Relaxed structures from a DFT study of C on Se's site in free-standing monolayer GaSe

They can include metastable forms and reference structures, such as a clean host or a free molecule. Learned potentials proposed many of the starting structures, and made any amorphous part.

A slab (CGa72Se71, charge -1, net moment 1 μB), relaxed in HSE06:
144
Lattice="22.6561 0 0 -11.328 19.6207 0 0 0 21" pbc="T T F"
Se 0 2.18 8.066
Se 3.776 2.178 8.12
Se 18.88 2.178 8.121
Se -1.886 5.451 8.12
Se 1.887 5.451 8.121
Se 0 8.728 8.148
Se -9.439 18.532 8.121
Se -5.657 18.527 8.148
Se 5.657 18.527 8.148
Se 9.439 18.531 8.12
Se 7.553 2.18 8.165
Se 11.328 2.18 8.175
Se 15.104 2.18 8.165
Se 5.662 5.449 8.158
Se 9.44 5.45 8.176
Se 13.216 5.45 8.176
Se 16.994 5.449 8.158
Se -3.776 8.72 8.165
Se 3.777 8.72 8.165
Se 7.552 8.72 8.176
Se 11.328 8.72 8.182
Se 15.105 8.72 8.176
Se -5.664 11.99 8.175
Se -1.888 11.994 8.168
Se 1.888 11.994 8.168
Se 5.665 11.99 8.175
Se 9.44 11.99 8.176
Se 13.216 11.99 8.176
Se -7.552 15.26 8.165
Se -3.773 15.259 8.168
Se 0 15.261 8.173
Se 3.773 15.259 8.167
Se 7.552 15.26 8.165
Se 11.328 15.262 8.158
Se -1.885 18.529 8.168
Se 1.885 18.529 8.167
Ga -0.001 0.029 9.311
Ga 3.765 0.007 9.286
Ga 7.545 -0.002 9.312
Ga 15.111 -0.002 9.312
Ga 18.892 0.006 9.286
Ga -1.862 3.255 9.311
Ga 1.863 3.256 9.31
Ga 5.636 3.257 9.301
Ga 9.433 3.265 9.324
Ga 13.223 3.265 9.324
Ga 17.021 3.257 9.301
Ga -3.751 6.522 9.301
Ga 0 6.527 9.286
Ga 3.751 6.522 9.301
Ga 7.54 6.533 9.321
Ga 11.328 6.537 9.33
Ga 15.117 6.533 9.321
Ga -5.656 9.806 9.324
Ga -1.883 9.805 9.312
Ga 1.883 9.805 9.312
Ga 5.657 9.806 9.324
Ga 9.437 9.812 9.33
Ga 13.219 9.812 9.33
Ga -7.551 13.089 9.325
Ga -3.774 13.081 9.323
Ga 0 13.079 9.322
Ga 3.775 13.081 9.323
Ga 7.552 13.089 9.324
Ga 11.328 13.095 9.321
Ga -9.443 16.382 9.301
Ga -5.666 16.357 9.312
Ga -1.889 16.352 9.323
Ga 1.89 16.351 9.322
Ga 5.666 16.357 9.312
Ga 9.444 16.382 9.301
Ga 0 19.619 9.323
Ga 3.75 0.015 11.748
Ga 18.906 0.014 11.747
Ga 0 6.511 11.747
Ga 7.538 0 11.768
Ga 11.328 -0.001 11.779
Ga 15.119 0 11.768
Ga 0 0.275 11.781
Ga -1.649 3.132 11.781
Ga 1.65 3.132 11.78
Ga 5.596 3.255 11.758
Ga 9.423 3.264 11.78
Ga 13.233 3.264 11.78
Ga 17.061 3.255 11.758
Ga -3.728 6.488 11.758
Ga 3.728 6.488 11.758
Ga 7.532 6.529 11.776
Ga 11.328 6.534 11.785
Ga 15.124 6.529 11.776
Ga -5.65 9.799 11.78
Ga -1.881 9.797 11.768
Ga 1.881 9.797 11.768
Ga 5.65 9.799 11.78
Ga 9.435 9.813 11.785
Ga 13.221 9.813 11.785
Ga -7.555 13.098 11.78
Ga -3.775 13.081 11.779
Ga 0 13.076 11.779
Ga 3.775 13.081 11.779
Ga 7.555 13.098 11.78
Ga 11.328 13.103 11.776
Ga -9.461 16.417 11.758
Ga -5.672 16.363 11.768
Ga -1.892 16.353 11.779
Ga 1.892 16.353 11.779
Ga 5.672 16.363 11.768
Ga 9.461 16.418 11.758
C 0 2.18 12.255
Se 3.703 2.181 12.887
Se 7.519 2.182 12.911
Se 11.328 2.181 12.926
Se 15.137 2.182 12.911
Se 18.954 2.18 12.887
Se -1.852 5.386 12.887
Se 1.852 5.386 12.887
Se 5.642 5.437 12.913
Se 9.432 5.447 12.93
Se 13.225 5.447 12.929
Se 17.014 5.437 12.913
Se -3.761 8.691 12.911
Se 0 8.704 12.911
Se 3.761 8.691 12.911
Se 7.545 8.714 12.929
Se 11.328 8.72 12.934
Se 15.111 8.714 12.93
Se -5.664 11.99 12.926
Se -1.888 11.983 12.925
Se 1.889 11.983 12.925
Se 5.665 11.99 12.926
Se 9.442 11.999 12.929
Se 13.215 11.999 12.929
Se -7.57 15.288 12.911
Se -3.782 15.264 12.925
Se 0 15.26 12.927
Se 3.783 15.264 12.925
Se 7.57 15.288 12.911
Se 11.328 15.286 12.913
Se -5.678 18.539 12.911
Se -1.894 18.535 12.925
Se 1.894 18.535 12.925
Se 5.679 18.539 12.91
Se -9.477 18.594 12.887
Se 9.477 18.594 12.888

A slab (CGa72Se71, charge -1, net moment 1 μB), relaxed in HSE06:
144
Lattice="22.6561 0 0 -11.328 19.6207 0 0 0 21" pbc="T T F"
Se -0.066 2.142 7.847
Se 18.778 2.168 7.886
Se 9.378 18.448 7.887
Se -1.869 5.552 8.023
Se -9.342 18.496 8.023
Se 5.612 18.5 8.029
Se 15.046 2.186 8.097
Se 16.974 5.474 8.087
Se 3.752 15.227 8.135
Se 7.529 15.207 8.097
Se 11.34 15.233 8.087
Se 1.848 18.526 8.135
Se 11.259 2.189 8.197
Se 13.178 5.455 8.16
Se -3.773 8.747 8.151
Se 0.022 8.704 8.204
Se 11.302 8.705 8.188
Se 15.096 8.728 8.151
Se 1.887 11.95 8.212
Se 5.637 11.926 8.197
Se -5.66 11.993 8.157
Se -1.88 11.99 8.173
Se 9.425 11.955 8.161
Se 13.218 11.98 8.151
Se -7.528 15.25 8.151
Se -3.773 15.268 8.173
Se -0.011 15.254 8.172
Se -5.668 18.558 8.204
Se -1.924 18.55 8.212
Se 7.423 2.197 8.313
Se 5.576 5.4 8.335
Se 9.375 5.439 8.253
Se 3.726 8.601 8.312
Se 7.51 8.67 8.253
Se 3.512 2.225 8.626
Se 1.795 5.2 8.626
Ga 20.682 3.265 8.993
Ga 11.281 19.549 8.993
Ga 18.877 -0.002 9.089
Ga 16.994 3.258 9.183
Ga -3.758 6.528 9.237
Ga 5.656 16.347 9.234
Ga -9.442 16.373 9.237
Ga 9.43 16.358 9.183
Ga 3.769 19.616 9.234
Ga 11.314 0.001 9.332
Ga 13.189 3.267 9.301
Ga 11.302 6.529 9.348
Ga 15.1 6.536 9.281
Ga -5.661 9.812 9.306
Ga -1.875 9.804 9.325
Ga 9.417 9.793 9.348
Ga 13.209 9.806 9.313
Ga -7.549 13.082 9.306
Ga -3.773 13.082 9.315
Ga 0.001 13.075 9.335
Ga 3.77 13.068 9.332
Ga 7.536 13.059 9.301
Ga 11.322 13.08 9.281
Ga 1.886 16.349 9.298
Ga -5.663 16.365 9.326
Ga -1.892 16.354 9.335
Ga 7.519 -0.001 9.409
Ga 9.376 3.257 9.397
Ga -0.069 6.55 9.422
Ga 7.486 6.502 9.437
Ga 1.87 9.782 9.409
Ga 5.62 9.761 9.397
Ga -7.578 19.556 9.423
Ga 5.551 3.264 9.569
Ga 3.714 6.446 9.568
Ga 1.318 2.941 9.734
Ga 0.157 0.378 11.387
Ga -1.482 3.217 11.387
Ga 18.966 0.05 11.548
C 0.396 2.409 11.488
Ga 17.152 3.258 11.638
Ga 9.51 16.495 11.637
Ga 15.162 0.012 11.689
Ga -3.7 6.474 11.696
Ga 15.14 6.525 11.736
Ga 11.333 13.119 11.736
Ga -9.459 16.45 11.695
Ga 5.704 16.395 11.689
Ga 11.362 0.002 11.787
Ga 13.28 3.265 11.755
Ga 11.342 6.536 11.803
Ga -5.645 9.798 11.761
Ga -1.872 9.816 11.784
Ga 9.443 9.825 11.804
Ga 13.226 9.816 11.769
Ga -7.554 13.104 11.761
Ga -3.77 13.084 11.77
Ga 0.01 13.091 11.791
Ga 3.795 13.109 11.787
Ga 7.58 13.138 11.755
Ga -5.651 16.362 11.784
Ga -1.874 16.354 11.791
Ga 1.917 16.368 11.755
Ga 9.458 3.256 11.853
Ga 7.531 6.528 11.898
Ga 0.005 6.573 11.877
Ga 1.884 9.816 11.868
Ga 5.661 9.833 11.853
Ga -7.521 19.609 11.878
Ga -3.773 19.615 11.868
Ga 5.647 3.27 12.012
Ga 3.768 6.525 12.011
Se 19.143 2.211 12.649
Se 9.599 18.743 12.648
Se 15.233 2.19 12.824
Se -1.845 5.286 12.809
Se 17.046 5.415 12.834
Se 11.325 15.326 12.835
Se 7.626 15.367 12.825
Se 5.767 18.59 12.785
Se -9.56 18.65 12.808
Se 11.403 2.179 12.942
Se 13.261 5.444 12.913
Se -3.755 8.667 12.88
Se 11.346 8.73 12.939
Se 15.12 8.707 12.903
Se -5.664 11.991 12.911
Se -1.891 12.003 12.931
Se 9.457 12.032 12.913
Se 13.212 12.011 12.903
Se 5.701 12.056 12.942
Se -7.588 15.306 12.88
Se -3.767 15.252 12.931
Se 0.032 15.279 12.927
Se 3.829 15.311 12.892
Se 1.958 18.551 12.892
Ga 1.46 3.023 13.042
Se 9.473 5.45 12.99
Se 7.569 8.748 12.99
Se -0.028 8.772 13.017
Se 1.904 12.034 12.959
Se -5.634 18.48 13.017
Se -1.842 18.523 12.959
Se 7.612 2.159 13.053
Se 5.692 5.466 13.149
Se 3.788 8.782 13.052
Se 3.85 2.081 13.153
Se 1.839 5.562 13.151

A slab (CGa72Se71, charge -2), relaxed in HSE06:
144
Lattice="22.6561 0 0 -11.328 19.6207 0 0 0 21" pbc="T T F"
Se 0 2.18 8.13
Se 3.771 2.169 8.099
Se 7.55 2.18 8.136
Se 11.328 2.18 8.137
Se 15.107 2.18 8.136
Se 18.886 2.169 8.099
Se 5.651 5.443 8.138
Se 9.437 5.449 8.139
Se 13.22 5.449 8.139
Se 17.005 5.443 8.138
Se -1.876 5.451 8.099
Se 1.876 5.451 8.1
Se -3.774 8.718 8.136
Se 0 8.724 8.131
Se 3.775 8.718 8.136
Se 7.549 8.718 8.139
Se 11.328 8.72 8.142
Se 15.107 8.718 8.139
Se -5.664 11.99 8.137
Se -1.888 11.993 8.131
Se 1.888 11.993 8.131
Se 5.664 11.99 8.137
Se 9.44 11.994 8.139
Se 13.216 11.994 8.139
Se -7.553 15.263 8.136
Se -3.774 15.259 8.131
Se 0 15.261 8.135
Se 3.774 15.259 8.131
Se 7.553 15.263 8.136
Se 11.328 15.276 8.138
Se -9.433 18.541 8.099
Se -5.66 18.529 8.131
Se -1.886 18.53 8.131
Se 1.886 18.53 8.131
Se 5.661 18.529 8.131
Se 9.433 18.541 8.099
Ga 3.753 0.014 9.282
Ga 18.904 0.014 9.282
Ga 5.617 3.242 9.28
Ga 17.039 3.242 9.28
Ga 9.43 3.262 9.287
Ga 13.227 3.262 9.287
Ga -3.728 6.514 9.28
Ga 0 6.513 9.282
Ga 3.728 6.514 9.28
Ga 7.53 6.527 9.285
Ga 11.328 6.534 9.288
Ga 15.127 6.527 9.285
Ga -5.651 9.806 9.287
Ga -1.881 9.803 9.283
Ga 1.882 9.803 9.283
Ga 5.652 9.806 9.287
Ga 9.434 9.814 9.288
Ga 13.222 9.814 9.288
Ga -7.55 13.094 9.287
Ga -3.774 13.082 9.284
Ga 0 13.077 9.283
Ga 3.774 13.082 9.284
Ga 7.55 13.094 9.287
Ga 11.328 13.107 9.285
Ga -9.439 16.406 9.28
Ga -5.667 16.36 9.283
Ga -1.891 16.352 9.283
Ga 1.891 16.352 9.283
Ga 5.667 16.36 9.283
Ga 9.439 16.406 9.28
Ga -3.785 19.619 9.283
Ga 0 19.618 9.284
Ga 3.786 19.619 9.283
Ga 0 0.015 9.382
Ga -1.875 3.263 9.382
Ga 1.875 3.263 9.381
Ga 3.74 0.021 11.75
Ga 7.538 0 11.738
Ga 15.118 0 11.738
Ga 18.917 0.021 11.75
Ga 5.573 3.238 11.738
Ga 17.083 3.238 11.738
Ga 9.421 3.26 11.742
Ga 13.235 3.26 11.742
Ga -3.702 6.478 11.738
Ga 0 6.498 11.75
Ga 3.702 6.478 11.738
Ga 7.523 6.524 11.74
Ga 11.328 6.532 11.743
Ga 15.133 6.524 11.74
Ga -5.645 9.799 11.742
Ga -1.881 9.798 11.738
Ga 1.881 9.798 11.739
Ga 5.645 9.799 11.742
Ga 9.433 9.815 11.743
Ga 13.223 9.815 11.743
Ga -7.552 13.102 11.742
Ga -3.774 13.082 11.74
Ga 0 13.076 11.74
Ga 3.774 13.082 11.74
Ga 7.553 13.102 11.742
Ga 11.328 13.114 11.74
Ga -9.457 16.446 11.738
Ga -5.671 16.363 11.738
Ga -1.892 16.353 11.74
Ga 1.893 16.353 11.74
Ga 5.671 16.363 11.738
Ga 9.458 16.446 11.738
Ga 0 19.619 11.74
Ga 0 0.379 11.853
Ga -1.56 3.081 11.853
Ga 1.56 3.081 11.852
C 0.001 2.18 12.538
Se 3.721 2.171 12.9
Se 7.527 2.182 12.878
Se 11.328 2.179 12.888
Se 15.129 2.182 12.878
Se 18.935 2.171 12.901
Se -1.852 5.408 12.901
Se 1.853 5.408 12.901
Se 5.64 5.436 12.877
Se 9.432 5.447 12.888
Se 13.224 5.447 12.888
Se 17.017 5.436 12.877
Se -3.764 8.698 12.878
Se 0 8.721 12.883
Se 3.765 8.698 12.878
Se 7.546 8.715 12.888
Se 11.328 8.72 12.888
Se 15.111 8.715 12.888
Se -5.663 11.991 12.888
Se -1.889 11.99 12.889
Se 1.889 11.99 12.889
Se 5.664 11.991 12.888
Se 9.442 11.999 12.888
Se 13.215 11.999 12.888
Se -7.566 15.282 12.878
Se -3.777 15.26 12.889
Se 0 15.261 12.886
Se 3.777 15.26 12.889
Se 7.566 15.282 12.878
Se 11.328 15.289 12.877
Se -5.663 18.53 12.883
Se -1.888 18.532 12.889
Se 1.888 18.532 12.889
Se 5.663 18.53 12.883
Se -9.459 18.583 12.9
Se 9.459 18.583 12.901

A slab (CGa72Se71, charge +2), relaxed in rev-vdW-DF2:
144
Lattice="22.7553 0 0 -11.3777 19.7067 0 0 0 21" pbc="T T F"
Se 0.102 2.034 7.596
Se 18.665 2.057 7.747
Se 9.443 18.46 7.819
Se -9.362 18.51 7.992
Se 5.582 18.514 7.988
Se 15.083 2.198 8.113
Ga 20.777 2.993 8.117
Se 7.549 15.236 8.116
Se 11.4 15.248 8.096
Se 11.3 2.195 8.246
Se 13.246 5.49 8.242
Se 17.081 5.56 8.198
Se 9.469 11.991 8.218
Se 13.291 12.008 8.225
Se 3.741 15.247 8.184
Se -7.532 15.265 8.194
Se -5.667 18.609 8.204
Se 1.836 18.584 8.167
Se 7.462 2.201 8.339
Se 9.432 5.468 8.31
Se 7.547 8.718 8.32
Se 11.364 8.746 8.268
Se 15.181 8.764 8.287
Se -5.655 11.986 8.284
Se -1.89 11.963 8.347
Se 1.867 11.954 8.324
Se 5.651 11.961 8.266
Se -3.778 15.289 8.256
Se -0.024 15.277 8.255
Se -1.929 18.606 8.258
Se 5.622 5.446 8.387
Se -0.037 8.642 8.417
Se 3.73 8.645 8.423
Se -3.732 8.673 8.371
Se 3.542 2.229 8.599
Se 1.797 5.306 8.636
Ga 7.56 19.536 9.031
Ga 11.354 19.504 8.975
Ga 16.976 3.318 9.233
Ga 9.477 16.357 9.204
Ga 5.661 16.368 9.282
Ga 13.285 16.37 9.273
Ga 3.766 19.677 9.267
Ga 13.22 3.285 9.389
Se -1.912 5.009 9.404
Ga 15.123 6.579 9.438
Ga 13.258 9.852 9.448
Ga 3.781 13.099 9.442
Ga 7.572 13.093 9.386
Ga 11.376 13.106 9.367
Ga 15.18 13.104 9.42
Ga -5.678 16.411 9.401
Ga -1.9 16.408 9.438
Ga 1.883 16.4 9.383
Ga -7.593 19.599 9.394
Ga -0.019 19.696 9.407
Ga 9.421 3.277 9.478
Ga 7.563 6.555 9.529
Ga 11.351 6.571 9.458
Ga 5.669 9.814 9.515
Ga 9.469 9.838 9.454
Ga 17.075 9.83 9.498
Ga -3.788 13.119 9.476
Ga -0.003 13.116 9.49
Ga -3.816 19.689 9.463
Ga 1.341 3.018 9.551
Ga 5.612 3.289 9.598
Ga -1.894 9.822 9.6
Ga 1.875 9.817 9.578
Ga 3.796 6.494 9.662
Ga 18.73 6.615 9.687
Ga 0.165 6.651 9.822
Ga 0.124 0.43 11.344
C 0.358 2.548 11.335
Ga 19.058 0.029 11.471
Ga -1.42 3.534 11.576
Ga 15.225 0.012 11.721
Ga 17.157 3.346 11.686
Ga -9.517 16.51 11.731
Ga 5.739 16.478 11.739
Ga 9.557 16.552 11.662
Ga 13.318 3.291 11.847
Ga 7.623 13.197 11.844
Ga 11.38 13.176 11.826
Ga 1.93 16.448 11.843
Ga -7.564 19.639 11.843
Ga 11.409 0.005 11.864
Ga 9.498 3.284 11.94
Ga 11.387 6.581 11.917
Ga 15.171 6.573 11.907
Ga 9.496 9.883 11.914
Ga 13.265 9.877 11.907
Ga -7.606 13.176 11.878
Ga -3.799 13.163 11.933
Ga 0.02 13.172 11.948
Ga 3.832 13.187 11.899
Ga -5.687 16.442 11.865
Ga -1.884 16.435 11.898
Ga -3.79 19.7 11.924
Ga 5.734 3.345 12.043
Ga 7.617 6.591 11.992
Ga -5.691 9.874 11.966
Ga 1.913 9.904 12.043
Ga 5.719 9.892 11.974
Ga -3.818 6.612 12.135
Ga 3.872 6.584 12.119
Ga -1.889 9.888 12.063
Ga 0.061 6.713 12.271
Se 19.325 2.314 12.435
Ga 1.777 3.273 12.488
Se 9.654 18.893 12.63
Se 5.844 18.732 12.817
Se -9.654 18.803 12.797
Se 15.319 2.193 12.905
Se 11.366 15.425 12.924
Se 7.673 15.47 12.907
Se 9.501 12.105 13.046
Se -7.649 15.418 12.991
Se 3.872 15.416 13.005
Se 1.987 18.654 12.988
Se 3.786 2.125 13.129
Se 11.442 2.187 13.058
Se 17.043 5.389 13.102
Se 9.518 5.473 13.129
Se 13.294 5.458 13.067
Se 7.618 8.795 13.141
Se 11.387 8.774 13.097
Se 15.161 8.756 13.096
Se -5.716 12.086 13.101
Se 1.943 12.124 13.139
Se 5.739 12.122 13.085
Se 13.256 12.089 13.056
Se -3.802 15.362 13.08
Se 0.04 15.38 13.077
Se -5.701 18.609 13.1
Se -1.862 18.627 13.073
Se 7.609 2.169 13.152
Se -1.828 5.414 13.166
Se -3.804 8.805 13.248
Se 3.822 8.806 13.214
Se -1.896 12.107 13.153
Se 5.757 5.493 13.274
Se 0.023 8.897 13.347
Se 1.937 5.514 13.404

A slab (CGa72Se71, charge +1, net moment 1 μB), relaxed in rev-vdW-DF2:
144
Lattice="22.7553 0 0 -11.3777 19.7067 0 0 0 21" pbc="T T F"
Se -0.076 2.112 7.786
Se 9.417 18.491 7.86
Se 18.838 2.151 7.976
Se -9.387 18.552 7.992
Se 5.612 18.555 8.018
Se 15.086 2.186 8.107
Se 17.03 5.511 8.116
Se -1.882 5.572 8.146
Se 7.553 15.257 8.111
Se 11.388 15.279 8.092
Se 1.848 18.598 8.15
Se 11.304 2.194 8.212
Se 13.23 5.479 8.177
Se 11.354 8.745 8.211
Se -3.79 8.791 8.175
Se 0.021 8.752 8.213
Se 15.159 8.77 8.175
Se -5.683 12.038 8.187
Se -1.89 12.035 8.207
Se 1.893 12.002 8.233
Se 5.659 11.974 8.219
Se 9.465 12.003 8.179
Se 13.277 12.025 8.174
Se -7.556 15.302 8.162
Se -3.786 15.323 8.195
Se -0.014 15.313 8.196
Se 3.76 15.283 8.154
Se -5.679 18.624 8.193
Se -1.927 18.622 8.22
Se 7.467 2.202 8.307
Se 5.622 5.435 8.335
Se 9.427 5.464 8.265
Se 3.746 8.646 8.323
Se 7.55 8.716 8.266
Se 3.559 2.223 8.57
Se 1.822 5.244 8.586
Ga 20.793 3.234 8.938
Ga 11.326 19.574 8.99
Ga 7.567 19.608 9.099
Ga 17.001 3.287 9.21
Ga 9.469 16.394 9.212
Ga 13.226 3.287 9.349
Ga 15.132 6.582 9.337
Ga 18.926 6.592 9.298
Ga 11.371 13.121 9.328
Ga 1.89 16.412 9.348
Ga 5.671 16.396 9.276
Ga 13.272 16.416 9.256
Ga 3.773 19.684 9.27
Ga 9.424 3.276 9.436
Ga 11.353 6.565 9.399
Ga 5.659 9.808 9.444
Ga 9.466 9.839 9.399
Ga -1.886 9.852 9.385
Ga 13.262 9.85 9.37
Ga 17.056 9.859 9.367
Ga -3.793 13.135 9.376
Ga 0.001 13.132 9.392
Ga 3.787 13.121 9.384
Ga 7.57 13.103 9.352
Ga 15.17 13.128 9.358
Ga -5.685 16.422 9.362
Ga -1.9 16.42 9.384
Ga -7.606 19.616 9.389
Ga -3.815 19.696 9.431
Ga -0.017 19.702 9.377
Ga 7.548 6.548 9.473
Ga -0.011 6.618 9.454
Ga 1.885 9.838 9.451
Ga 1.359 2.948 9.589
Ga 5.605 3.285 9.562
Ga 3.761 6.49 9.574
Ga 0.173 0.338 11.377
C 0.435 2.422 11.416
Ga -1.442 3.264 11.428
Ga 7.665 19.681 11.555
Ga 15.22 -0.001 11.728
Ga 17.155 3.301 11.673
Ga -9.504 16.492 11.718
Ga 5.726 16.453 11.733
Ga 9.554 16.545 11.671
Ga 11.407 0 11.833
Ga 13.316 3.289 11.806
Ga -3.769 6.549 11.757
Ga 15.172 6.575 11.795
Ga -5.685 9.85 11.826
Ga -1.884 9.865 11.848
Ga 13.279 9.863 11.829
Ga -3.792 13.142 11.833
Ga -7.592 13.156 11.816
Ga 3.816 13.164 11.842
Ga 7.618 13.187 11.809
Ga 11.383 13.165 11.786
Ga -5.681 16.426 11.824
Ga -1.884 16.424 11.843
Ga 1.923 16.434 11.807
Ga -7.561 19.639 11.844
Ga 9.503 3.281 11.897
Ga 7.607 6.583 11.936
Ga 11.395 6.573 11.858
Ga 0.009 6.654 11.905
Ga 1.9 9.873 11.912
Ga 5.704 9.879 11.904
Ga 9.494 9.874 11.858
Ga 0.011 13.15 11.851
Ga -3.783 19.696 11.89
Ga 5.734 3.336 12.006
Ga 3.868 6.584 12.02
Se 19.256 2.224 12.538
Ga 1.803 3.239 12.519
Se 9.664 18.84 12.693
Se -1.839 5.314 12.809
Se -9.609 18.743 12.842
Se 15.292 2.191 12.897
Se 17.106 5.441 12.912
Se 7.663 15.439 12.898
Se 11.376 15.395 12.903
Se 5.798 18.674 12.856
Se 11.441 2.187 13.021
Se 13.313 5.466 13.005
Se -3.773 8.712 12.985
Se 15.182 8.749 13
Se 11.395 8.77 13.028
Se -5.693 12.046 13.003
Se -1.898 12.051 13.022
Se 1.916 12.082 13.044
Se 5.726 12.102 13.026
Se 9.501 12.087 13
Se 13.268 12.067 12.99
Se -3.792 15.328 13.014
Se 0.029 15.347 13.012
Se -7.629 15.382 12.951
Se 3.848 15.379 12.973
Se -1.861 18.61 13.034
Se 1.967 18.634 12.969
Se 7.622 2.168 13.111
Se 9.52 5.475 13.073
Se -0.012 8.802 13.111
Se 3.801 8.803 13.125
Se 7.61 8.79 13.077
Se -5.681 18.588 13.066
Se 3.84 2.112 13.154
Se 5.742 5.498 13.214
Se 1.876 5.555 13.207

A slab (CGa72Se71), relaxed in rev-vdW-DF2:
144
Lattice="22.7553 0 0 -11.3777 19.7067 0 0 0 21" pbc="T T F"
Se -0.104 2.129 7.797
Se 18.836 2.172 7.878
Se 9.403 18.511 7.878
Se -1.896 5.576 8.002
Se -9.393 18.562 8.002
Se 5.624 18.574 8.034
Se 15.099 2.192 8.107
Se 17.037 5.498 8.091
Se 3.762 15.292 8.149
Se 7.552 15.265 8.107
Se 11.383 15.29 8.091
Se 1.85 18.603 8.149
Se 11.304 2.195 8.211
Se 13.233 5.477 8.173
Se 11.352 8.744 8.203
Se -3.797 8.788 8.158
Se 0.017 8.751 8.196
Se 15.158 8.766 8.165
Se -5.688 12.044 8.173
Se -1.893 12.042 8.187
Se 1.891 12.007 8.218
Se 5.657 11.976 8.211
Se 9.463 12.006 8.173
Se 13.274 12.029 8.165
Se -7.562 15.309 8.158
Se -3.791 15.33 8.188
Se -0.015 15.319 8.188
Se -5.687 18.63 8.195
Se -1.93 18.626 8.218
Se 7.462 2.204 8.309
Se 5.613 5.43 8.333
Se 9.424 5.463 8.259
Se 3.743 8.645 8.309
Se 7.547 8.714 8.259
Se 3.541 2.229 8.581
Se 1.805 5.236 8.58
Ga 20.741 3.279 8.993
Ga 11.314 19.607 8.994
Ga 7.568 19.697 9.108
Ga 17.052 3.272 9.211
Ga 9.463 16.416 9.212
Ga 13.242 3.282 9.343
Ga 15.159 6.566 9.32
Ga 18.965 6.559 9.258
Ga 17.061 9.856 9.348
Ga 7.567 13.111 9.343
Ga 11.37 13.13 9.32
Ga 15.169 13.132 9.348
Ga 1.89 16.419 9.342
Ga 5.674 16.415 9.273
Ga 13.266 16.429 9.258
Ga 3.779 19.698 9.273
Ga 9.422 3.274 9.432
Ga -0.082 6.581 9.396
Ga 11.357 6.561 9.389
Ga -1.893 9.849 9.357
Ga 1.875 9.834 9.43
Ga 5.65 9.807 9.432
Ga 9.464 9.84 9.389
Ga 13.266 9.849 9.357
Ga -3.796 13.136 9.36
Ga -0.003 13.132 9.376
Ga 3.783 13.126 9.372
Ga -5.691 16.427 9.357
Ga -1.903 16.422 9.376
Ga -7.616 19.629 9.396
Ga -3.82 19.698 9.43
Ga -0.015 19.704 9.373
Ga 7.539 6.542 9.465
Ga 1.308 2.945 9.613
Ga 5.586 3.278 9.561
Ga 3.735 6.483 9.561
Ga 0.165 0.352 11.388
Ga -1.509 3.252 11.387
C 0.399 2.42 11.451
Ga 19.043 0.046 11.567
Ga 15.226 0.011 11.729
Ga 17.22 3.274 11.669
Ga -3.738 6.51 11.72
Ga -9.505 16.5 11.72
Ga 5.726 16.465 11.729
Ga 9.55 16.56 11.669
Ga 11.41 0.001 11.829
Ga 13.336 3.282 11.799
Ga 11.401 6.569 11.846
Ga 15.201 6.557 11.777
Ga -5.677 9.841 11.805
Ga -1.89 9.856 11.819
Ga 9.493 9.874 11.846
Ga 13.284 9.86 11.815
Ga -3.793 13.138 11.817
Ga 0.007 13.146 11.834
Ga -7.59 13.154 11.805
Ga 3.809 13.165 11.829
Ga 7.614 13.193 11.799
Ga 11.383 13.171 11.777
Ga -5.683 16.427 11.819
Ga -1.886 16.424 11.834
Ga 1.923 16.437 11.8
Ga 9.505 3.278 11.891
Ga -0.046 6.616 11.852
Ga 7.6 6.578 11.926
Ga 1.89 9.865 11.889
Ga 5.695 9.876 11.891
Ga -7.567 19.642 11.852
Ga -3.786 19.696 11.889
Ga 5.724 3.33 12.005
Ga 3.849 6.577 12.005
Ga 1.786 3.22 12.523
Se 19.247 2.223 12.689
Se 9.652 18.841 12.69
Se 5.8 18.676 12.847
Se 15.304 2.199 12.892
Se -1.851 5.302 12.851
Se 17.122 5.436 12.898
Se -3.772 8.697 12.946
Se -7.628 15.377 12.946
Se 7.66 15.438 12.891
Se 11.373 15.395 12.898
Se -9.608 18.737 12.851
Se 11.444 2.188 13.012
Se 13.321 5.468 12.987
Se 15.186 8.743 12.977
Se 11.396 8.769 13.013
Se -5.692 12.041 12.987
Se -1.899 12.045 13.001
Se 1.91 12.076 13.027
Se 5.721 12.101 13.012
Se 9.499 12.087 12.987
Se 13.268 12.065 12.977
Se -3.792 15.324 13.001
Se 0.026 15.343 12.999
Se 3.845 15.376 12.963
Se -1.861 18.608 13.027
Se 1.965 18.633 12.963
Se 7.624 2.169 13.108
Se 9.52 5.476 13.062
Se -0.019 8.782 13.065
Se 3.794 8.802 13.108
Se 7.606 8.791 13.062
Se -5.677 18.584 13.066
Se 3.843 2.112 13.166
Se 5.734 5.5 13.203
Se 1.855 5.556 13.166
